Relaxed structures from a DFT study of an O vacancy in a stack of amorphous SiO2 between TaN(001) electrodes with 4.0 more O per nm²

They can include metastable forms and reference structures, such as a clean host or a free molecule. Learned potentials proposed many of the starting structures, and made any amorphous part.

A periodic cell (N65O103Si47Ta65), relaxed in r2SCAN:
280
Lattice="11.2093 0 0 0 11.2093 0 0.1542 0.5646 28.8184" pbc="T T T"
N 0 0.713 0.087
N 8.6 2.337 0.07
Ta 10.753 2.896 0.059
N 1.696 3.229 0.084
N 6 4.157 0.081
N 3.363 5.937 0.112
N 7.694 6.792 0.119
Ta 9.895 7.262 0.062
N 0.881 7.586 0.057
Ta 7.199 8.923 0.135
Ta 9.095 0.187 0.249
Ta 2.219 1.018 0.215
N 10.271 5.042 0.175
N 8.164 4.678 1.639
Ta 5.179 8.568 2.039
N 6.41 1.988 2.114
N 4.023 3.885 2.114
N 1.109 5.27 2.127
N 5.507 6.344 2.14
Ta 2.597 10.239 2.076
Ta 4.159 1.674 2.158
N 10.811 2.84 2.221
N 9.904 7.24 2.234
N 3.033 8.084 2.207
Ta 9.546 9.465 2.157
Ta 6.774 10.898 2.201
N 8.827 0.425 2.302
Ta 11.043 0.588 2.288
Ta 8.551 2.622 2.305
Ta 1.882 3.234 2.253
Ta 6.183 4.211 2.307
Ta 10.162 4.992 2.335
Ta 3.232 5.923 2.254
Ta 7.741 6.636 2.341
Ta 0.956 7.475 2.283
N 7.426 8.798 2.282
N 0.526 9.692 2.304
N 4.664 10.739 2.292
N 1.976 1.094 2.368
N 4.429 1.507 4.333
Ta 6.487 2.186 4.294
Ta 10.605 2.929 4.32
Ta 3.788 3.637 4.283
Ta 1.316 5.56 4.291
Ta 5.711 6.322 4.306
N 5.033 8.388 4.264
N 2.566 10.214 4.34
N 6.92 11.185 4.349
N 0.07 0.878 4.424
Ta 8.165 4.611 4.434
Ta 9.823 7.009 4.352
N 0.681 7.708 4.439
N 9.4 9.207 4.392
Ta 9.142 0.192 4.461
N 8.582 2.376 4.548
N 1.576 3.382 4.471
N 3.54 5.833 4.451
Ta 7.184 8.951 4.5
Ta 4.776 10.535 4.522
Ta 2.238 1.26 4.594
N 5.937 4.226 4.583
N 7.745 6.794 4.643
Ta 2.898 7.968 4.57
Ta 0.325 9.876 4.551
N 10.378 4.992 4.694
Ta 4.119 1.641 6.531
N 6.327 1.92 6.502
Ta 5.304 8.605 6.516
Ta 6.799 10.938 6.54
N 8.896 0.415 6.576
Ta 11.1 0.56 6.587
Ta 1.826 3.195 6.648
N 3.868 3.836 6.568
N 8.19 4.586 6.606
Ta 3.291 6.002 6.628
Ta 1.014 7.531 6.595
Ta 9.463 9.461 6.622
Ta 2.441 10.153 6.566
N 1.991 1.035 6.746
N 1.263 5.365 6.701
N 5.582 6.36 6.705
N 9.989 7.18 6.658
N 3.169 8.146 6.712
N 7.458 8.764 6.692
N 4.592 10.708 6.681
Ta 8.464 2.518 6.796
N 10.766 2.796 6.751
Ta 5.977 4.153 6.825
N 0.38 9.601 6.788
Ta 7.837 6.639 6.893
Ta 10.399 4.961 6.96
N 4.292 1.62 8.673
Ta 6.511 2.209 8.669
N 5.17 8.503 8.691
N 2.519 10.217 8.742
N 6.822 11.142 8.696
N 11.174 0.679 8.782
Ta 8.293 4.622 8.83
N 3.41 5.895 8.769
Ta 9.842 7.125 8.813
N 0.878 7.543 8.782
Ta 2.932 8.074 8.841
N 9.46 9.241 8.807
Ta 4.791 10.6 8.811
Ta 9.006 11.363 8.772
Ta 2.171 1.205 8.898
N 8.69 2.419 8.933
N 1.794 3.301 8.868
Ta 4.058 3.814 8.892
Ta 7.28 8.943 8.9
Ta 10.78 2.929 9.048
Ta 5.627 6.33 8.989
Ta 0.388 9.796 8.962
N 6.192 4.298 9.086
Ta 1.18 5.341 9.108
N 7.715 6.796 9.113
N 10.296 5.059 9.302
O 8.739 11.305 10.645
O 3.17 8.299 10.705
O 4.614 10.805 10.716
O 2.434 1.068 10.785
O 4.189 3.65 10.824
O 7.059 9.011 10.779
O 0.212 9.49 10.848
O 5.201 6.651 10.863
O 11.012 2.439 10.994
O 1.47 5.472 11.057
O 9.528 7.654 11.451
Si 3.636 0.459 11.684
O 6.732 3.118 11.688
O 9.124 3.853 11.717
Si 4.2 7.595 11.738
Si 5.117 3.082 12.005
Si 10.498 8.917 12.037
O 7.551 5.718 12.167
Si 8.564 11.194 12.225
Si 10.055 2.627 12.269
Si 6.619 9.169 12.328
O 4.556 1.608 12.37
Si 7.751 4.135 12.529
Si 2.022 5.653 12.574
Si 8.491 6.961 12.607
O 5.083 8.704 12.556
O 9.025 1.43 12.729
O 3.202 6.775 12.702
O 9.608 10.063 12.716
O 7.079 10.694 12.717
O 2.925 10.726 12.795
O 7.537 8.125 13.168
O 5.235 4.055 13.285
O 2.721 4.366 13.262
O 0.124 8.318 13.272
O 0.849 5.914 13.656
O 10.542 3.036 13.787
O 9.494 6.47 13.764
O 8.093 3.901 14.112
Si 10.989 6.985 14.142
Si 3.997 4.43 14.246
Si 2.51 10.741 14.329
O 1.034 11.394 14.771
Si 9.373 3.222 14.928
O 4.551 5.724 15.053
O 2.128 9.351 15.172
O 3.681 11.476 15.189
O 3.743 3.249 15.31
O 8.754 1.883 15.637
O 10.963 7.24 15.73
O 6.15 2.199 15.808
Si 1.051 10.305 16.031
O 10.028 4.065 16.172
Si 4.814 2.846 16.447
Si 7.455 1.592 16.548
O 10.871 9.674 16.552
Si 4.889 5.736 16.65
O 8.586 8.027 16.723
Si 10.211 8.178 16.817
O 7.17 11.214 16.776
Si 3.555 11.48 16.822
O 6.095 6.792 16.94
O 5.294 4.231 17.162
O 2.01 11.028 17.177
O 4.043 1.74 17.348
O 3.439 6.006 17.302
O 4.618 10.422 17.418
Si 10.781 3.817 17.602
O 1.009 4.627 17.624
Si 7.271 7.675 17.658
O 10.909 2.179 17.814
Si 6.16 10.559 17.889
O 7.57 2.281 18.038
O 6.663 9.069 18.186
Si 2.283 5.455 18.28
O 10.6 7.732 18.304
O 9.89 4.375 18.857
O 1.806 6.858 18.916
O 1.891 2.092 19.031
O 7.772 6.858 18.958
Si 0.424 1.459 19.092
O 6.195 11.569 19.165
O 3 4.462 19.353
O 0.519 11.073 19.382
Si 7.16 1.641 19.475
Si 0.416 7.397 19.509
Si 2.65 3.054 20.062
O 8.509 1.087 20.176
Si 9.841 5.112 20.32
O 10.919 1.98 20.439
O 3.936 2.146 20.4
O 11.068 6.166 20.366
O 0.645 8.69 20.407
O 6.383 2.688 20.482
Si 8.166 6.728 20.526
Si 0.49 10.233 20.792
O 7.73 10.024 21.064
O 9.162 7.881 21.239
O 1.668 3.399 21.33
Si 5.154 2.125 21.444
O 6.893 7.361 21.441
Si 8.784 11.231 21.359
O 10.278 10.621 21.478
Si 0.115 2.982 21.614
O 10.195 4.138 21.566
O 1.728 10.458 21.846
Si 7.851 8.642 21.894
O 5.936 0.878 22.149
O 8.457 0.718 22.797
O 4.314 2.648 22.767
O 11.197 2.221 23.013
Si 6.993 1.023 23.39
O 7.814 9.182 23.413
Si 2.306 10.254 23.365
O 3.584 11.279 23.533
Si 3.713 1.66 23.941
O 2.819 8.785 23.88
O 6.992 2.494 24.089
O 1.022 10.513 24.305
O 2.216 1.882 24.414
Si 0.682 2.3 24.454
O 6.493 11.224 24.526
O 0.895 3.848 24.849
O 8.613 7.519 24.93
Si 8.44 9.119 24.908
O 5.709 4.571 25.042
O 3.915 6.606 24.992
O 5.122 8.993 25.022
O 9.725 10.089 25.04
Si 3.703 8.221 25.133
O 4.648 2.057 25.202
O 10.484 5.733 25.196
Si 5.99 2.983 25.282
O 11.032 1.285 25.404
Si 11.123 10.85 25.407
Si 5.952 10.217 25.65
Si 4.798 5.595 25.917
Si 0.305 4.783 25.988
Si 9.371 6.586 25.964
O 7.399 9.54 26.152
O 3.106 8.518 26.641
O 8.41 5.525 26.719
O 6.622 2.723 26.764
O 5.147 10.99 26.788
O 3.967 4.588 26.896
O 1.274 5.727 26.886
O 5.671 6.589 26.877
O 0.378 10.391 26.873
O 10.809 3.706 26.993
O 10.057 7.625 26.992
Ta 8.241 4.899 28.505
Ta 3.187 8.686 28.554
N 5.311 8.936 28.583
N 2.677 10.712 28.645
N 4.456 2.082 28.735
Ta 6.526 2.557 28.682
N 9.489 9.89 28.744
Ta 4.896 11.053 28.743
Ta 3.946 4.261 28.802
Ta 1.394 6.008 28.795
Ta 5.799 6.916 28.762
Ta 0.459 10.263 28.796
N 7.041 11.682 28.811

A periodic cell (N65O103Si47Ta65), relaxed in r2SCAN:
280
Lattice="11.2093 0 0 0 11.2093 0 0.1542 0.5646 28.8184" pbc="T T T"
Ta 3.786 3.676 -0.002
Ta 1.25 5.46 0.025
N 11.202 0.705 0.097
N 8.592 2.33 0.064
Ta 10.745 2.885 0.08
N 1.687 3.223 0.105
N 5.994 4.143 0.081
N 3.376 5.929 0.122
N 7.7 6.774 0.113
Ta 9.901 7.23 0.064
N 0.888 7.589 0.063
Ta 7.204 8.909 0.142
Ta 2.214 1.008 0.225
N 10.276 5.025 0.194
Ta 9.091 0.172 0.254
N 8.16 4.662 1.632
Ta 5.182 8.56 2.035
N 6.405 1.976 2.117
N 4.021 3.874 2.125
N 5.511 6.335 2.146
Ta 2.589 10.232 2.078
Ta 4.155 1.659 2.159
N 10.806 2.827 2.241
N 1.103 5.259 2.161
N 9.906 7.227 2.237
N 3.036 8.078 2.207
Ta 9.546 9.455 2.162
Ta 6.771 10.884 2.206
N 8.825 0.416 2.302
Ta 11.04 0.577 2.299
Ta 8.543 2.615 2.304
Ta 1.882 3.223 2.266
Ta 6.181 4.2 2.312
Ta 10.153 4.976 2.349
Ta 3.234 5.919 2.263
Ta 7.744 6.62 2.341
Ta 0.959 7.469 2.288
N 7.429 8.784 2.284
N 0.522 9.681 2.315
N 4.659 10.725 2.289
N 1.971 1.087 2.379
N 4.428 1.497 4.334
Ta 6.486 2.176 4.296
Ta 10.6 2.922 4.336
Ta 3.787 3.626 4.292
Ta 1.32 5.553 4.305
Ta 5.707 6.318 4.314
N 5.03 8.384 4.262
N 2.565 10.203 4.343
N 0.068 0.869 4.433
Ta 8.16 4.601 4.439
Ta 9.82 7.003 4.353
N 0.681 7.696 4.447
N 9.399 9.199 4.398
N 6.918 11.175 4.351
Ta 9.14 0.182 4.455
N 8.579 2.366 4.546
N 1.573 3.372 4.482
N 3.54 5.822 4.458
Ta 7.182 8.938 4.502
Ta 4.774 10.529 4.525
Ta 2.237 1.247 4.602
N 5.934 4.219 4.584
N 7.744 6.784 4.644
Ta 2.899 7.958 4.576
Ta 0.326 9.865 4.562
N 10.377 4.989 4.695
Ta 4.118 1.627 6.532
N 6.322 1.908 6.503
Ta 5.301 8.594 6.518
Ta 6.793 10.928 6.539
N 8.893 0.406 6.57
Ta 11.097 0.546 6.591
N 3.87 3.828 6.573
N 8.192 4.579 6.613
Ta 3.292 5.997 6.634
Ta 1.013 7.52 6.603
Ta 9.464 9.453 6.63
Ta 2.437 10.166 6.57
N 10.761 2.786 6.75
Ta 1.829 3.192 6.654
N 1.262 5.357 6.709
N 5.579 6.351 6.708
N 9.985 7.169 6.666
N 3.16 8.15 6.715
N 7.457 8.757 6.693
N 4.589 10.696 6.686
N 1.982 1.04 6.755
Ta 8.458 2.508 6.795
Ta 5.979 4.142 6.826
N 0.383 9.589 6.796
Ta 7.829 6.633 6.899
Ta 10.398 4.952 6.964
N 4.29 1.61 8.678
Ta 6.505 2.203 8.671
N 5.169 8.497 8.694
N 2.517 10.212 8.746
N 6.818 11.131 8.695
N 11.171 0.671 8.783
Ta 8.294 4.616 8.835
N 3.409 5.89 8.776
Ta 9.839 7.12 8.82
N 0.875 7.535 8.789
Ta 2.931 8.064 8.843
N 9.459 9.232 8.815
Ta 4.79 10.593 8.816
Ta 8.999 11.352 8.77
Ta 2.172 1.197 8.907
N 8.684 2.411 8.931
N 1.79 3.296 8.874
Ta 4.05 3.806 8.893
Ta 7.281 8.931 8.903
Ta 10.777 2.919 9.039
Ta 5.626 6.326 8.995
Ta 0.384 9.792 8.966
N 6.186 4.293 9.083
Ta 1.175 5.335 9.116
N 7.715 6.786 9.124
N 10.295 5.053 9.302
O 8.732 11.296 10.643
O 3.169 8.298 10.707
O 4.616 10.798 10.72
O 2.435 1.062 10.793
O 4.18 3.645 10.824
O 7.055 9.003 10.782
O 5.198 6.646 10.868
O 0.214 9.494 10.854
O 11.007 2.427 10.983
O 1.448 5.479 11.067
O 9.53 7.659 11.457
Si 3.642 0.455 11.688
O 6.725 3.127 11.684
O 9.119 3.853 11.698
Si 4.196 7.592 11.741
Si 5.111 3.083 12.004
Si 10.498 8.925 12.042
O 7.555 5.725 12.165
Si 8.555 11.193 12.222
Si 10.047 2.623 12.25
Si 6.615 9.165 12.33
O 4.563 1.605 12.369
Si 7.751 4.141 12.516
Si 2.006 5.659 12.582
Si 8.493 6.966 12.612
O 5.08 8.697 12.561
O 9.009 1.435 12.716
O 3.194 6.774 12.702
O 9.604 10.069 12.72
O 7.072 10.692 12.716
O 2.936 10.726 12.804
O 7.537 8.128 13.175
O 5.221 4.055 13.284
O 2.703 4.364 13.253
O 0.124 8.328 13.278
O 0.852 5.931 13.683
O 10.541 3.031 13.764
O 9.496 6.477 13.77
O 8.095 3.904 14.098
Si 3.978 4.436 14.236
Si 10.985 7.002 14.156
Si 2.505 10.769 14.333
O 1.029 11.437 14.749
Si 9.374 3.216 14.905
O 4.526 5.74 15.03
O 3.669 0.301 15.197
O 2.107 9.392 15.187
O 3.725 3.267 15.312
O 8.744 1.879 15.609
O 10.944 7.281 15.74
O 6.139 2.239 15.805
Si 1.024 10.361 16.021
O 10.041 4.051 16.142
Si 4.802 2.879 16.449
Si 7.444 1.608 16.523
O 10.832 9.737 16.515
Si 4.865 5.765 16.627
O 8.553 8.081 16.681
O 7.128 11.235 16.744
Si 10.176 8.243 16.798
Si 3.525 11.525 16.828
O 6.065 6.835 16.89
O 5.28 4.269 17.155
O 1.972 11.091 17.172
O 3.418 6.03 17.28
O 4.028 1.78 17.357
O 4.577 10.462 17.437
Si 10.772 3.838 17.586
O 0.992 4.66 17.61
Si 7.237 7.718 17.611
O 10.892 2.21 17.868
Si 6.129 10.593 17.874
O 7.594 2.287 18.012
O 6.626 9.1 18.16
Si 2.248 5.516 18.261
O 10.547 7.843 18.303
O 9.844 4.428 18.793
O 1.765 6.949 18.827
O 7.733 6.895 18.905
O 6.2 0.389 19.15
O 1.868 2.173 19.084
Si 0.414 1.513 19.156
O 2.939 4.566 19.387
O 0.535 11.125 19.421
Si 7.186 1.656 19.452
Si 0.39 7.468 19.471
Si 2.615 3.156 20.106
O 8.531 1.1 20.159
Si 9.807 5.181 20.242
O 11.065 6.2 20.289
O 3.934 2.275 20.401
O 6.412 2.718 20.445
O 0.647 8.725 20.414
O 10.924 1.999 20.529
Si 8.147 6.776 20.466
Si 0.504 10.265 20.817
O 7.735 10.058 21.061
O 9.162 7.919 21.172
Si 5.183 2.167 21.405
O 1.621 3.488 21.373
O 6.894 7.398 21.412
Si 8.795 11.259 21.361
O 10.12 4.218 21.493
O 10.289 10.646 21.506
Si 11.264 3.093 21.647
Si 7.867 8.666 21.867
O 1.75 10.474 21.868
O 5.944 0.886 22.082
O 8.444 0.743 22.794
O 4.39 2.661 22.76
O 11.015 2.513 23.117
Si 6.961 1.009 23.362
O 7.86 9.167 23.397
Si 2.353 10.238 23.373
O 3.653 11.235 23.565
Si 3.709 1.648 23.863
O 2.863 8.755 23.856
O 2.141 1.851 23.967
O 6.919 2.456 24.103
O 1.088 10.459 24.343
Si 0.704 2.344 24.429
O 6.451 11.185 24.469
O 8.729 7.51 24.899
Si 8.501 9.106 24.884
O 1.13 3.776 25.044
O 5.676 4.547 25.046
O 3.895 6.579 25.004
O 5.148 8.937 25.041
O 9.769 10.1 25.019
Si 3.713 8.195 25.131
O 4.521 2.076 25.201
O 10.555 5.657 25.196
Si 5.909 2.953 25.283
O 11.131 1.276 25.382
Si 11.172 10.841 25.408
Si 5.975 10.183 25.626
Si 4.78 5.574 25.929
Si 9.443 6.548 25.943
Si 0.379 4.756 26.049
O 7.439 9.527 26.106
O 3.107 8.51 26.637
O 8.445 5.518 26.701
O 6.554 2.682 26.76
O 5.189 10.966 26.776
O 3.953 4.571 26.913
O 1.294 5.748 26.935
O 5.665 6.565 26.879
O 0.381 10.393 26.888
O 10.808 3.699 27.017
O 10.107 7.579 26.995
Ta 8.229 4.901 28.49
Ta 3.191 8.675 28.547
N 5.317 8.923 28.577
N 2.69 10.705 28.642
N 4.451 2.067 28.741
Ta 6.526 2.548 28.679
Ta 4.906 11.035 28.729
Ta 5.796 6.905 28.762
N 9.5 9.87 28.752
Ta 0.469 10.254 28.809
N 7.045 11.668 28.815

A periodic cell (N65O103Si47Ta65), relaxed in HSE06:
280
Lattice="11.2093 0 0 0 11.2093 0 0.1542 0.5646 28.8184" pbc="T T T"
Ta 3.791 3.666 0.021
Ta 0.294 9.661 0.016
N 11.197 0.693 0.138
N 8.588 2.316 0.076
Ta 10.73 2.889 0.107
N 1.686 3.221 0.131
N 5.996 4.133 0.097
Ta 1.249 5.469 0.057
N 3.373 5.924 0.141
N 7.695 6.77 0.12
Ta 9.886 7.223 0.08
N 0.887 7.586 0.09
N 6.89 11.088 0.067
N 10.271 5.018 0.203
Ta 7.208 8.895 0.163
Ta 9.104 0.159 0.275
Ta 2.22 1.008 0.253
N 8.154 4.665 1.633
Ta 5.167 8.552 2.035
N 6.399 1.976 2.147
N 4.014 3.855 2.131
Ta 2.56 10.253 2.111
Ta 4.143 1.636 2.166
N 1.1 5.255 2.173
N 5.51 6.326 2.164
N 3.025 8.078 2.221
Ta 9.552 9.436 2.164
N 8.822 0.407 2.299
Ta 11.033 0.575 2.319
Ta 8.537 2.612 2.31
N 10.8 2.817 2.251
Ta 1.878 3.208 2.278
Ta 6.184 4.194 2.321
Ta 3.231 5.914 2.272
N 9.911 7.209 2.255
Ta 0.97 7.456 2.299
N 7.417 8.774 2.27
N 0.515 9.682 2.316
N 4.654 10.71 2.281
Ta 6.77 10.868 2.268
N 1.961 1.094 2.403
Ta 10.145 4.955 2.354
Ta 7.741 6.613 2.354
N 4.418 1.504 4.343
Ta 6.489 2.173 4.317
Ta 10.602 2.935 4.332
Ta 3.784 3.625 4.286
Ta 1.325 5.546 4.299
Ta 5.694 6.309 4.314
N 5.036 8.39 4.27
Ta 9.139 0.173 4.421
N 0.052 0.871 4.441
Ta 9.792 7 4.37
N 0.678 7.684 4.436
N 9.397 9.197 4.399
N 2.547 10.207 4.362
N 6.917 11.175 4.372
N 8.588 2.361 4.533
N 1.576 3.366 4.484
Ta 8.152 4.605 4.46
N 3.536 5.821 4.465
Ta 7.185 8.933 4.479
Ta 4.76 10.544 4.529
Ta 2.225 1.246 4.609
N 5.928 4.213 4.573
N 7.718 6.782 4.633
Ta 2.911 7.968 4.579
Ta 0.31 9.861 4.56
N 10.378 4.998 4.674
Ta 4.101 1.62 6.529
N 6.304 1.891 6.489
Ta 5.314 8.597 6.513
Ta 6.75 10.927 6.516
N 8.898 0.378 6.552
Ta 11.132 0.539 6.573
Ta 1.821 3.165 6.646
N 3.867 3.811 6.571
N 8.223 4.562 6.625
Ta 3.29 5.986 6.625
N 9.982 7.149 6.65
Ta 1.018 7.518 6.581
Ta 9.471 9.453 6.637
Ta 2.433 10.107 6.577
N 2.004 1.001 6.742
N 10.762 2.779 6.746
N 1.28 5.354 6.692
N 5.578 6.342 6.692
N 3.171 8.118 6.712
N 7.469 8.768 6.66
N 4.562 10.681 6.688
Ta 8.443 2.468 6.762
Ta 5.996 4.115 6.806
N 0.384 9.572 6.77
Ta 10.432 4.944 6.942
Ta 7.815 6.629 6.878
Ta 6.518 2.177 8.63
N 6.825 11.102 8.649
N 4.298 1.609 8.666
N 5.164 8.493 8.691
N 2.495 10.194 8.725
Ta 9.053 11.334 8.745
N 11.183 0.682 8.766
Ta 8.264 4.64 8.798
N 3.42 5.866 8.752
Ta 9.848 7.111 8.784
N 0.883 7.538 8.754
Ta 2.937 8.06 8.824
N 9.432 9.209 8.822
Ta 4.78 10.579 8.8
Ta 2.182 1.215 8.871
N 8.675 2.431 8.881
N 1.78 3.285 8.859
Ta 4.072 3.806 8.878
Ta 7.273 8.896 8.876
Ta 0.315 9.792 8.943
Ta 10.754 2.935 9.021
Ta 5.627 6.351 8.965
N 6.183 4.292 9.054
Ta 1.164 5.323 9.073
N 7.723 6.784 9.111
N 10.272 5.051 9.263
O 8.701 11.324 10.601
O 3.174 8.281 10.679
O 4.601 10.804 10.692
O 2.436 1.069 10.759
O 4.204 3.644 10.798
O 5.205 6.644 10.831
O 7.05 9.003 10.751
O 0.197 9.482 10.827
O 10.976 2.435 10.957
O 1.441 5.475 11.029
O 9.523 7.663 11.467
Si 3.637 0.473 11.661
O 6.732 3.159 11.713
O 9.129 3.876 11.716
Si 4.202 7.578 11.712
Si 5.118 3.099 11.999
Si 10.482 8.936 12.026
Si 10.036 2.625 12.241
O 7.557 5.739 12.193
Si 8.534 11.208 12.18
O 4.573 1.614 12.333
Si 6.609 9.17 12.297
Si 7.766 4.159 12.537
Si 1.991 5.662 12.544
O 5.08 8.688 12.524
Si 8.49 6.986 12.623
O 8.985 1.445 12.685
O 3.202 6.751 12.661
O 9.588 10.093 12.673
O 7.056 10.699 12.673
O 2.937 10.762 12.793
O 7.528 8.151 13.16
O 5.181 4.069 13.277
O 2.661 4.371 13.25
O 0.101 8.369 13.277
O 0.837 5.973 13.632
O 10.539 2.999 13.759
O 9.489 6.512 13.787
O 8.115 3.914 14.113
Si 10.982 7.035 14.145
Si 3.94 4.443 14.228
Si 2.506 10.794 14.319
O 1.035 11.463 14.74
Si 9.385 3.204 14.908
O 4.481 5.744 15.027
O 3.67 0.307 15.193
O 2.1 9.417 15.163
O 3.707 3.27 15.302
O 8.734 1.883 15.617
O 10.954 7.302 15.731
O 6.132 2.256 15.813
Si 1.02 10.38 16.001
O 10.076 4.025 16.139
Si 4.785 2.888 16.437
Si 7.431 1.616 16.527
O 10.827 9.756 16.487
Si 4.851 5.775 16.614
O 8.557 8.083 16.673
O 7.106 11.246 16.734
Si 10.178 8.263 16.782
Si 3.516 11.532 16.821
O 6.067 6.831 16.859
O 5.256 4.279 17.139
O 1.965 11.096 17.159
O 4.013 1.788 17.343
O 3.423 6.059 17.295
O 4.563 10.477 17.443
Si 10.791 3.844 17.592
O 1.005 4.672 17.618
Si 7.23 7.721 17.584
O 10.912 2.226 17.912
Si 6.117 10.597 17.864
O 7.589 2.278 18.02
O 6.611 9.1 18.122
Si 2.249 5.544 18.268
O 10.554 7.887 18.29
O 9.845 4.451 18.774
O 1.756 6.974 18.821
O 7.708 6.907 18.89
O 1.88 2.209 19.128
O 6.208 0.377 19.15
Si 0.432 1.539 19.203
O 2.936 4.611 19.408
Si 7.188 1.644 19.457
Si 0.383 7.495 19.462
O 0.569 11.154 19.464
Si 2.616 3.209 20.136
O 8.533 1.095 20.166
Si 9.798 5.203 20.219
O 11.047 6.227 20.268
O 3.941 2.342 20.434
O 6.419 2.708 20.448
Si 8.135 6.788 20.443
O 0.645 8.74 20.414
O 10.941 2.014 20.579
Si 0.51 10.272 20.841
O 9.15 7.927 21.14
O 7.729 10.066 21.085
Si 5.192 2.185 21.422
O 1.613 3.548 21.39
O 6.897 7.398 21.409
Si 8.794 11.262 21.373
O 10.109 4.247 21.473
O 10.287 10.65 21.512
Si 11.263 3.142 21.668
Si 7.871 8.662 21.864
O 1.743 10.45 21.908
O 5.947 0.9 22.094
O 8.443 0.751 22.802
O 4.412 2.663 22.787
O 11.013 2.61 23.153
Si 6.96 1.005 23.376
O 7.893 9.136 23.398
Si 2.368 10.224 23.402
O 3.654 11.237 23.582
Si 3.711 1.648 23.87
O 2.139 1.863 23.923
O 2.888 8.748 23.888
O 6.917 2.434 24.148
Si 0.722 2.359 24.436
O 1.125 10.443 24.395
O 6.451 11.158 24.458
O 8.782 7.501 24.909
Si 8.537 9.092 24.88
O 3.906 6.568 25.037
O 9.798 10.093 25.016
O 1.176 3.754 25.109
O 5.676 4.527 25.081
O 5.166 8.92 25.073
O 4.509 2.067 25.22
O 10.581 5.633 25.227
Si 3.731 8.184 25.165
Si 5.901 2.934 25.319
O 11.147 1.273 25.362
Si 11.189 10.842 25.425
Si 6.004 10.166 25.63
Si 4.785 5.559 25.961
Si 9.471 6.534 25.962
Si 0.399 4.736 26.088
O 7.472 9.518 26.09
O 8.463 5.517 26.721
O 3.133 8.501 26.672
O 6.541 2.668 26.799
O 5.244 10.953 26.796
O 3.956 4.562 26.946
O 5.668 6.544 26.915
O 0.371 10.422 26.919
O 10.819 3.681 27.046
O 1.297 5.738 26.977
O 10.122 7.564 27.022
Ta 8.244 4.896 28.505
Ta 3.231 8.672 28.578
N 5.352 8.906 28.576
Ta 6.522 2.558 28.718
N 2.711 10.693 28.704
Ta 4.926 10.998 28.74
N 4.455 2.055 28.767
Ta 5.792 6.889 28.793
N 9.488 9.865 28.756
